Relaxed surfaces of ScYCu2S4 (P2/m)

Miller indices refer to the conventional cell with roughly a = 6.1 Å, b = 3.8 Å, c = 6.7 Å, beta = 90.3°. A slab's termination, or an adsorbate's site, needn't be the most stable one. Unless it was free, the lattice is the bulk crystal's, which may come from another functional.

A (100) slab (6 Cu, 12 S, 3 Sc and 3 Y atoms), relaxed in r2SCAN:
24
Lattice="3.8196 0 0 0 6.7236 0 0 0 32.0905" pbc="T T F"
Cu 1.91 5.66 8.059
S 0 4.563 8.398
S 1.91 1.088 8.524
Sc 0 0.067 9.987
Y 1.91 3.328 9.972
S 1.91 5.675 11.406
S 0 2.163 11.509
Cu 1.91 1.137 12.313
Cu 1.91 5.593 13.704
S 0 4.613 14.535
S 1.91 1.077 14.609
Sc 0 0.032 16.045
Y 1.91 3.394 16.045
S 1.91 5.71 17.481
S 0 2.174 17.555
Cu 1.91 1.195 18.387
Cu 1.91 5.651 19.778
S 0 4.625 20.581
S 1.91 1.113 20.684
Y 1.91 3.459 22.118
Sc 0 6.721 22.103
S 1.91 5.7 23.566
S 0 2.225 23.693
Cu 1.91 1.127 24.032

A (10-2) slab (8 Cu, 16 S, 4 Sc and 4 Y atoms), relaxed in r2SCAN:
32
Lattice="3.8196 0 0 0 13.8402 0 0 0 25.7745" pbc="T T F"
S 0 5.022 8.072
S 1.91 12.114 8.23
Cu 1.91 3.85 8.296
S 1.91 1.658 8.637
Y 1.91 6.804 8.628
Sc 0 13.712 8.685
S 0 8.78 8.771
Cu 1.91 10.03 9.205
Cu 1.91 12.324 10.548
S 1.91 6.798 11.238
S 0 13.521 11.176
Y 1.91 1.634 11.368
Sc 0 8.598 11.394
S 1.91 10.304 11.638
S 0 3.524 11.763
Cu 1.91 4.716 12.172
Cu 1.91 7.057 13.602
S 0 8.249 14.012
S 1.91 1.469 14.136
Sc 0 3.175 14.38
Y 1.91 10.139 14.407
S 1.91 4.975 14.536
S 0 12.092 14.599
Cu 1.91 13.289 15.227
Cu 1.91 1.743 16.57
S 0 2.993 17.004
Y 1.91 4.969 17.146
S 1.91 10.115 17.137
Sc 0 11.902 17.089
Cu 1.91 7.923 17.479
S 1.91 13.499 17.544
S 0 6.751 17.702

A (111) slab (8 Cu, 16 S, 4 Sc and 4 Y atoms), relaxed in r2SCAN:
32
Lattice="7.1687 0 0 2.0051 7.4684 0 0 0 25.6918" pbc="T T F"
S 4.184 2.695 7.99
S 5.249 6.618 8.207
Cu 4.936 0.595 8.354
Y 3.127 5.067 8.597
S 7.035 0.029 8.734
Sc 2.116 1.375 8.687
S 7.993 3.628 8.675
Cu 6.025 2.72 9.318
Cu 5.06 6.592 10.489
S 2.218 1.294 11.17
S 3.31 5.192 11.21
Sc 9.133 7.453 11.344
Y 8.152 3.725 11.376
S 5.871 2.276 11.563
S 6.941 6.134 11.73
Cu 4.205 0.846 12.212
Cu 2.934 5.216 13.48
S 2.203 7.396 13.962
S 1.267 3.786 14.129
Y 6.156 2.336 14.316
Sc 7.179 6.076 14.348
S 3.829 0.869 14.481
S 4.921 4.768 14.521
Cu 4.084 6.938 15.203
Cu 1.114 3.341 16.374
S 6.314 2.434 17.016
Sc 5.023 4.687 17.004
S 7.273 6.033 16.958
Y 4.012 0.994 17.095
Cu 2.202 5.466 17.338
S 3.895 6.911 17.484
S 2.955 3.366 17.701

A (211) slab (10 Cu, 20 S, 5 Sc and 5 Y atoms), relaxed in r2SCAN:
40
Lattice="7.7328 0 0 -3.7455 9.0072 0 0 0 25.0548" pbc="T T F"
S -0.023 8.284 7.647
S 3.996 8.329 7.717
Cu 1.88 0.463 8.085
S -0.032 4.774 8.134
Y 1.998 6.533 8.174
Sc -1.883 6.538 8.272
S 3.999 4.802 8.355
Cu 5.855 3.681 8.826
S 1.863 1.836 9.857
S 5.866 1.817 10.007
Cu 0.383 3.552 10
Sc 7.695 0.031 10.239
Y 3.877 0.03 10.271
Cu 3.943 5.711 10.465
S -1.916 7.224 10.668
S 2.129 7.204 10.703
S -0.013 4.262 12.118
S 3.988 4.268 12.261
Cu -1.84 5.64 12.317
Y 1.98 2.455 12.527
Sc 5.846 2.455 12.527
Cu 2.054 8.277 12.738
S -0.029 0.642 12.794
S 3.972 0.647 12.937
S -1.915 6.713 14.352
S 2.13 6.693 14.386
Cu 4.004 8.206 14.59
Y 0.082 4.88 14.783
Sc 3.998 4.879 14.816
S 5.826 3.092 15.048
Cu 3.577 1.358 15.055
S 2.097 3.073 15.198
Cu 5.837 1.229 16.229
S -0.039 0.108 16.7
Sc 2.097 7.379 16.783
S 3.991 0.136 16.92
Y -1.784 7.384 16.881
Cu 2.08 4.447 16.97
S 3.951 5.588 17.338
S 0.237 5.633 17.408
